Relaxed structures from a DFT study of an N vacancy near the interface of Si3N4 on Si(111)

They can include metastable forms and reference structures, such as a clean host or a free molecule. Learned potentials proposed many of the starting structures, and made any amorphous part.

A periodic cell (H50N165Si344, charge -1), relaxed in HSE06:
559
Lattice="11.5491 13.3358 0 -11.5491 13.3358 0 -0.9832 0.6514 26.3475" pbc="T T T"
Si -4.098 19.84 0.428
Si 1.619 3.408 0.499
Si -4.118 6.503 0.459
Si -0.4 6.699 0.464
Si 1.571 16.687 0.472
Si -0.367 20.021 0.493
Si 3.618 6.945 0.567
Si 1.789 10.189 0.64
Si 3.585 13.446 0.58
Si -0.459 13.701 0.608
Si 3.64 20.301 0.601
Si -5.866 10.208 0.723
Si 5.722 10.205 0.712
Si -8.078 13.528 0.747
Si 11.223 13.663 0.742
Si -6.261 16.943 0.673
Si 5.258 16.901 0.701
Si 1.777 23.525 0.661
Si -2.23 10.244 0.921
Si -2.172 16.711 0.887
Si -2.212 23.571 0.93
Si -2.206 3.397 0.998
Si -4.088 13.49 1.08
Si 7.501 13.519 1.14
Si 1.65 5.705 1.182
Si -0.229 9.009 1.248
Si 1.68 19.002 1.191
Si 1.528 12.464 1.266
Si -0.221 22.333 1.27
Si 7.496 8.84 1.381
Si -4.068 8.854 1.389
Si -7.866 9.125 1.496
Si 3.698 9.122 1.452
Si -9.979 12.405 1.495
Si -6.103 12.412 1.54
Si 3.47 15.642 1.473
Si -8.051 15.727 1.546
Si -4.257 15.807 1.548
Si -6.094 19.104 1.504
Si 5.45 19.075 1.508
Si -2.215 5.675 1.59
Si 5.494 12.389 1.551
Si 7.26 15.811 1.59
Si -2.207 18.982 1.557
Si -0.22 2.429 1.718
Si -0.233 15.737 1.689
Si -2.138 12.436 1.783
Si 9.44 12.426 1.799
Si 1.675 5.704 3.664
Si -0.222 9.022 3.701
Si 1.635 12.418 3.701
Si 1.685 19.034 3.658
Si -0.214 22.353 3.721
Si -4.104 8.982 3.79
Si 7.46 8.977 3.785
Si -7.916 9.074 3.844
Si 3.647 9.066 3.809
Si 3.556 15.684 3.837
Si -2.194 5.723 3.928
Si -9.917 12.405 3.866
Si -6.069 12.419 3.881
Si 5.496 12.403 3.884
Si -7.983 15.732 3.895
Si -4.141 15.759 3.897
Si 7.386 15.758 3.932
Si -2.187 19.036 3.901
Si -6.026 19.09 3.87
Si 5.513 19.076 3.873
Si -0.241 2.395 4.026
Si -0.254 15.713 3.993
Si -2.143 12.395 4.058
Si 9.431 12.394 4.08
Si 1.699 7.92 4.527
Si 1.699 21.24 4.548
Si 3.577 4.629 4.618
Si -2.145 7.961 4.616
Si -0.198 11.24 4.617
Si 7.431 11.244 4.596
Si -7.975 11.29 4.627
Si -4.132 11.25 4.598
Si 3.551 11.296 4.569
Si 3.573 17.923 4.591
Si -0.22 17.959 4.632
Si -2.14 21.274 4.604
Si -0.226 4.644 4.651
Si -6.025 7.95 4.672
Si 5.533 7.959 4.669
Si -9.871 14.606 4.737
Si -6.047 14.639 4.686
Si -2.216 14.64 4.739
Si 1.668 14.576 4.689
Si 5.484 14.621 4.691
Si 9.334 14.647 4.741
Si -4.121 17.959 4.692
Si 7.422 17.965 4.706
Si -0.211 24.549 4.686
Si 1.697 7.919 6.924
Si 3.581 11.287 6.923
Si 1.693 21.246 6.936
Si -4.107 4.62 7.05
Si -0.255 4.622 7.017
Si -6.036 7.952 7.026
Si -2.17 7.95 6.98
Si 5.521 7.959 7.023
Si -7.959 11.287 6.965
Si -4.144 11.279 6.97
Si -0.226 11.283 6.972
Si 7.415 11.277 6.968
Si -6.032 14.635 7.043
Si 1.674 14.601 7.045
Si 5.509 14.624 7.043
Si -7.957 17.946 7.011
Si -0.254 17.942 7
Si 3.588 17.92 6.989
Si -4.103 17.954 7.04
Si -2.165 21.272 6.972
Si -0.233 24.61 7.025
Si -9.869 14.619 7.084
Si -2.216 14.62 7.085
Si 9.338 14.626 7.09
Si -2.188 10.19 7.693
Si 1.687 10.156 7.703
Si -2.195 23.507 7.705
Si 1.691 23.483 7.721
Si 1.657 3.524 7.845
Si -4.109 6.845 7.789
Si -0.232 6.841 7.758
Si 3.609 6.818 7.8
Si -6.053 10.185 7.8
Si 5.49 10.195 7.781
Si -11.808 13.52 7.835
Si -7.934 13.485 7.795
Si -0.261 13.516 7.822
Si 3.604 13.476 7.785
Si 1.656 16.836 7.828
Si 3.605 20.13 7.788
Si -4.106 20.178 7.785
Si -0.232 20.156 7.756
Si -2.188 3.507 7.861
Si -4.144 13.492 7.861
Si 7.407 13.492 7.855
Si -2.186 16.836 7.856
Si 5.53 16.846 7.851
Si -6.014 16.857 7.854
Si -2.197 10.19 10.023
Si 1.684 10.187 10.031
Si -2.201 23.512 10.027
Si 1.687 23.516 10.042
Si -4.133 6.832 10.139
Si -0.234 6.832 10.108
Si 5.49 10.194 10.15
Si -7.92 13.474 10.129
Si 3.624 13.469 10.123
Si -0.234 20.146 10.104
Si -4.127 20.166 10.137
Si -2.203 3.485 10.239
Si 1.643 3.533 10.224
Si 3.63 6.793 10.175
Si -6.058 10.187 10.162
Si 7.399 13.487 10.25
Si -11.803 13.557 10.206
Si -0.258 13.554 10.199
Si -2.205 16.813 10.236
Si 1.643 16.847 10.212
Si 5.565 16.845 10.24
Si -5.981 16.857 10.244
Si 3.622 20.109 10.161
Si -4.155 13.485 10.257
Si -0.254 9.091 10.723
Si -0.255 22.408 10.706
Si 3.554 9.035 10.837
Si -4.101 9.071 10.832
Si -7.94 15.707 10.827
Si 3.609 15.698 10.839
Si -4.109 22.404 10.833
Si 3.556 22.352 10.828
Si -2.19 5.746 10.875
Si -9.855 12.399 10.875
Si -2.177 12.375 10.884
Si 1.689 12.4 10.873
Si 9.374 12.368 10.87
Si -2.191 19.07 10.878
Si 1.683 5.771 11.014
Si 1.681 19.079 11.01
Si -0.279 2.449 11.116
Si -6.082 12.364 11.111
Si 5.471 12.368 11.102
Si -0.279 15.778 11.119
Si -5.989 19.069 11.118
Si 5.55 19.056 11.104
Si -4.106 15.687 11.159
Si 7.448 15.688 11.158
Si -0.29 9.107 13.016
Si -0.288 22.407 12.991
Si -7.952 15.715 13.121
Si 3.605 15.697 13.141
Si 3.463 22.368 13.141
Si -2.193 5.818 13.197
Si -4.161 9.087 13.153
Si 3.467 9.063 13.156
Si 9.378 12.345 13.191
Si -2.181 12.352 13.21
Si -9.882 12.457 13.213
Si 1.66 12.461 13.211
Si -2.187 19.126 13.202
Si -4.158 22.42 13.155
Si 1.774 5.838 13.405
Si 1.764 19.12 13.405
Si 5.398 12.331 13.541
Si -0.303 2.582 13.552
Si -6.165 12.326 13.55
Si -4.088 15.642 13.637
Si 7.474 15.648 13.638
Si -0.302 15.895 13.569
Si -5.926 19.084 13.575
Si 5.595 19.065 13.551
Si -2.19 8.061 13.886
Si -0.21 11.28 13.913
Si -2.191 21.369 13.868
Si -0.203 24.582 13.871
Si -6.123 8.084 13.99
Si 5.427 8.111 14.014
Si -4.114 11.254 14.012
Si 7.447 11.255 14.005
Si -9.885 14.718 14.023
Si 1.673 14.704 14.044
Si 1.518 8.099 14.094
Si -7.893 17.85 14.073
Si 3.645 17.818 14.114
Si 1.515 21.38 14.062
Si -0.25 5.058 14.213
Si -8.173 11.107 14.169
Si 3.383 11.143 14.174
Si -0.258 18.348 14.232
Si -3.907 4.662 14.345
Si -2.031 14.403 14.308
Si 9.535 14.397 14.288
Si -6.243 14.57 14.325
Si 5.329 14.561 14.339
Si -3.879 17.966 14.372
H -3.93 11.051 15.48
H 7.63 11.066 15.475
N -1.88 8.242 15.604
N -6.187 8.668 15.618
N 5.37 8.736 15.632
N -1.876 21.517 15.586
N 0.135 24.531 15.609
N 0.136 11.275 15.653
N -9.603 14.827 15.73
N 1.976 14.779 15.749
N 3.534 17.22 15.721
N -7.997 17.258 15.677
N -0.546 5.9 15.824
N 1.025 8.48 15.815
N -8.57 10.42 15.8
N 2.99 10.496 15.822
N 9.842 13.565 15.843
H -4.411 15.408 15.82
H 7.13 15.482 15.797
N 1.019 21.733 15.782
N -1.729 13.627 15.889
N -0.538 19.154 15.861
N -3.455 4.816 16.042
H -2.203 9.128 15.978
N -6.783 14.609 16.046
H -2.164 22.415 15.96
N 4.803 14.579 16.071
N -3.362 18.016 16.061
H -5.439 8.321 16.211
H 6.137 8.421 16.219
Si -0.43 7.651 16.328
Si 1.319 10.162 16.348
Si -8.216 15.626 16.291
Si 3.361 15.574 16.324
Si -0.433 20.908 16.308
Si 1.308 23.407 16.303
H 1.518 14.148 16.408
H -10.025 14.162 16.381
Si -1.828 5.028 16.646
Si -7.274 9.535 16.623
Si 4.288 9.614 16.637
Si -0.591 25.709 16.638
H -0.287 3.208 16.665
Si -0.617 12.431 16.7
Si -1.771 18.274 16.74
N -1.262 3.407 16.849
N -4.354 15.494 16.833
N 7.187 15.584 16.808
H -0.201 16.449 16.847
N -4.552 12.983 17.248
Si -2.839 13.406 17.207
Si 8.779 13.359 17.2
N -1.115 16.733 17.17
N 7.057 13.016 17.276
Si -4.385 17.19 17.281
Si 7.118 17.276 17.269
Si 4.03 17.717 17.318
Si -7.482 17.754 17.269
Si -5.648 14.462 17.363
Si 5.971 14.493 17.374
H 3.236 7.67 17.53
H -3.353 7.883 17.545
N -5.862 17.874 17.49
N 5.639 17.933 17.529
H 3.202 20.928 17.529
H -3.374 21.192 17.521
H 2.079 5.541 17.59
H -8.089 12.374 17.553
H 3.487 12.437 17.571
N -6.366 10.537 17.671
N 5.204 10.61 17.691
N -1.93 11.929 17.67
N -10.908 13.027 17.706
N -1.878 25.229 17.655
N 3.642 8.559 17.808
N 0.605 13.107 17.783
H 1.983 18.667 17.76
N 3.643 21.804 17.792
N 3.279 16.183 17.914
N -8.316 16.274 17.864
N 3 5.599 18.008
Si -4.977 11.478 18.019
N -0.715 21.449 18.029
N 0.97 23.689 18.003
N -0.704 8.198 18.064
N 0.987 10.473 18.052
Si 6.615 11.517 18.051
N 2.922 18.82 18.108
N -1.957 5.832 18.165
H -11.286 13.832 18.199
N -1.998 19.127 18.218
Si -1.884 2.718 18.281
H 0.232 13.914 18.274
Si -2.263 7.455 18.413
N 9.43 14.371 18.426
Si -2.288 20.759 18.394
N -3.733 10.335 18.511
N 7.848 10.362 18.523
N -8.375 12.118 18.49
N 3.212 12.216 18.521
N -2.221 14.346 18.514
Si -1.853 16.003 18.512
N -3.355 3.615 18.642
Si -10.034 11.886 18.691
N -3.355 16.906 18.695
Si 1.546 12.017 18.765
H -1.462 5.387 18.928
N -6.52 14.753 18.966
N 5.18 14.779 19.019
H -1.501 18.726 19.004
Si 0.089 22.617 19.026
H 0.198 3.496 19.125
Si 0.084 9.399 19.058
Si -2.356 11.206 19.128
Si -2.285 24.524 19.128
Si -7.138 11.134 19.171
Si 4.44 11.207 19.188
Si -7.133 8.36 19.305
Si 4.418 8.441 19.319
N -0.574 2.916 19.418
N -5.439 8.089 19.377
N -5.714 12.053 19.447
H -4.394 14.313 19.445
Si -7.834 15.936 19.424
N -5.445 21.471 19.373
N 5.895 12.078 19.499
H 7.383 14.402 19.487
Si 3.807 15.867 19.468
Si 3.052 5.649 19.725
Si -4.23 9.236 19.67
H 0.017 16.762 19.74
Si -4.211 22.59 19.666
Si 3.094 18.874 19.819
Si -3.068 13.921 19.925
Si 8.727 13.991 19.94
H -9.865 14.923 19.898
N -0.668 16.024 19.853
N -3.083 7.783 20.001
N -1.225 10.192 20.01
H 1.747 14.871 20.048
N -3.094 21.11 19.981
N -1.203 23.429 19.984
Si -6.123 13.549 20.113
Si -3.734 4.171 20.179
N 3.685 7.186 20.164
Si 5.648 13.607 20.17
Si -3.818 17.514 20.186
N 3.701 20.442 20.167
N -4.924 5.401 20.311
N -7.446 9.8 20.257
N 4.109 9.876 20.284
N -3.066 12.272 20.309
N 8.645 12.306 20.312
N 4.092 17.457 20.311
N -7.548 17.552 20.256
N -4.975 18.769 20.28
N 1.175 22.259 20.344
N 1.19 9.1 20.374
N -10.117 11.894 20.42
N 1.5 6.186 20.512
Si -4.725 7.006 20.485
N 1.539 12.105 20.514
N -9.139 15.359 20.458
Si -4.742 20.364 20.465
N 2.528 15.26 20.567
N 1.601 19.34 20.727
Si 2.186 7.769 20.843
H -2.488 7.909 20.826
H -2.499 21.216 20.809
N -2.243 4.527 20.935
Si 2.208 20.974 20.891
Si -1.136 3.176 20.991
N -2.332 17.762 21.009
N 9.226 15.159 21.135
N -4.913 16.568 21.141
N -4.371 9.906 21.211
N 7.203 9.916 21.204
N -7.303 12.833 21.182
N -2.706 14.965 21.217
N 6.811 16.556 21.241
Si 5.542 17.725 21.249
Si -6.108 17.784 21.201
N 4.437 13.043 21.309
Si -1.575 16.207 21.301
Si 1.386 10.611 21.404
Si 1.356 23.744 21.364
N -5.224 13.996 21.515
N 6.713 13.953 21.522
Si -8.898 12.487 21.592
Si -3.85 11.503 21.714
Si 7.803 11.503 21.701
N 0.369 3.942 21.785
Si -1.334 10.135 21.789
Si 2.829 12.708 21.774
Si -1.306 23.336 21.763
Si 0.669 5.615 21.887
Si -7.78 9.682 22.022
Si -4.233 15.268 21.959
Si 7.685 15.296 21.969
Si 3.759 9.735 22.057
N -5.026 20.675 22.141
N -5.027 7.352 22.154
Si -9.538 15.348 22.167
Si 2.035 15.839 22.15
N 0.906 17.134 22.235
Si 0.942 18.807 22.229
N -8.847 10.936 22.338
N 2.711 8.348 22.39
N 2.763 11.053 22.388
N 2.735 21.657 22.382
Si -2.11 5.055 22.522
N -0.838 6.227 22.512
N 0.15 10.495 22.526
Si -6.206 13.062 22.511
Si 5.644 13.134 22.545
Si -4.963 22.3 22.533
N 0.156 23.702 22.516
Si -4.96 8.973 22.554
N -2.451 11.181 22.594
Si -2.02 18.318 22.551
N -2.389 24.39 22.576
N -9.22 13.707 22.688
N -0.66 19.355 22.688
N -1.882 21.912 22.733
N -1.93 8.727 22.761
N -6.332 18.292 22.883
N 5.216 18.317 22.881
N -5.071 11.896 22.959
N 6.627 11.864 22.996
H 2.619 5.526 23.086
N -6.476 9.566 23.061
N 5.088 9.589 23.059
N 3.466 15.995 23.143
N -1.528 16.623 23.13
N 0.883 14.923 23.178
N -10.988 15.294 23.187
N -8.28 16.044 23.223
H 2.923 19.078 23.238
N -3.479 5.527 23.32
N 1.702 5.931 23.255
N -3.386 18.883 23.302
N -1.579 3.657 23.413
Si -5.08 6.117 23.401
Si -5.039 19.418 23.375
Si 0.114 3.572 23.497
N 1.972 19.346 23.484
Si -1.07 7.492 23.645
N -4.012 15.325 23.627
N 7.882 15.244 23.662
Si 0.178 16.452 23.72
Si -0.976 20.738 23.69
Si 1.974 7.583 23.773
Si -2.64 9.95 23.798
Si 3.427 14.336 23.755
Si -2.617 23.142 23.759
N -6.734 13.833 23.95
N 5.108 13.941 23.917
Si 2.083 21.006 23.86
Si -8.356 14.405 23.978
Si -7.208 17.181 24.006
Si 4.453 17.16 24.008
N 0.416 8.219 24.112
N -4.263 9.554 24.072
Si -5.61 10.67 24.07
Si 6.001 10.654 24.07
N -4.246 22.821 24.058
Si 0.195 9.95 24.172
N 0.474 21.538 24.171
Si 0.189 23.261 24.189
Si 6.429 14.888 24.55
Si -2.609 15.956 24.514
Si -2.391 2.698 24.594
Si 0.837 13.813 24.56
Si -5.369 14.771 24.556
N -1.363 10.215 24.903
Si -10.992 15.075 24.894
N 5.699 16.356 24.868
N -1.387 23.435 24.901
Si -3.179 5.718 25.004
H 3.888 8.043 24.966
H 2.148 10.979 25.003
H -9.545 11.197 24.971
N -6.149 16.211 24.96
Si -3.158 19.094 24.997
N -1.858 6.889 25.127
N -4.787 19.809 25.116
H 3.951 21.644 25.086
N 0.637 3.517 25.165
N -4.804 6.453 25.156
N 2.964 7.677 25.169
H -6.614 12.235 25.23
H 4.974 12.256 25.209
N 2.516 14.042 25.17
N 0.452 17.022 25.203
H 6.395 17.031 25.176
N -1.836 20.246 25.158
N 3.033 21.251 25.247
N 1.212 10.712 25.274
H -1.395 11.157 25.278
H -5.436 16.847 25.314
H 2.965 18.468 25.304
H -8.092 19.003 25.296
N 1.103 24.186 25.271
H -1.468 24.371 25.278
N -1.193 1.5 25.366
N -6.517 11.23 25.377
N 5.125 11.262 25.379
N -9.444 14.323 25.359
N -1.856 14.761 25.371
N 3.819 17.928 25.378
N -7.68 18.082 25.374
N -2.996 17.425 25.474
N -2.993 4.054 25.598
H 7.682 13.318 25.608
H -3.659 13.801 25.602
H -3.407 11.257 25.833
H 8.165 11.266 25.837
N -4.665 13.877 25.769
N 7.108 14.111 25.862
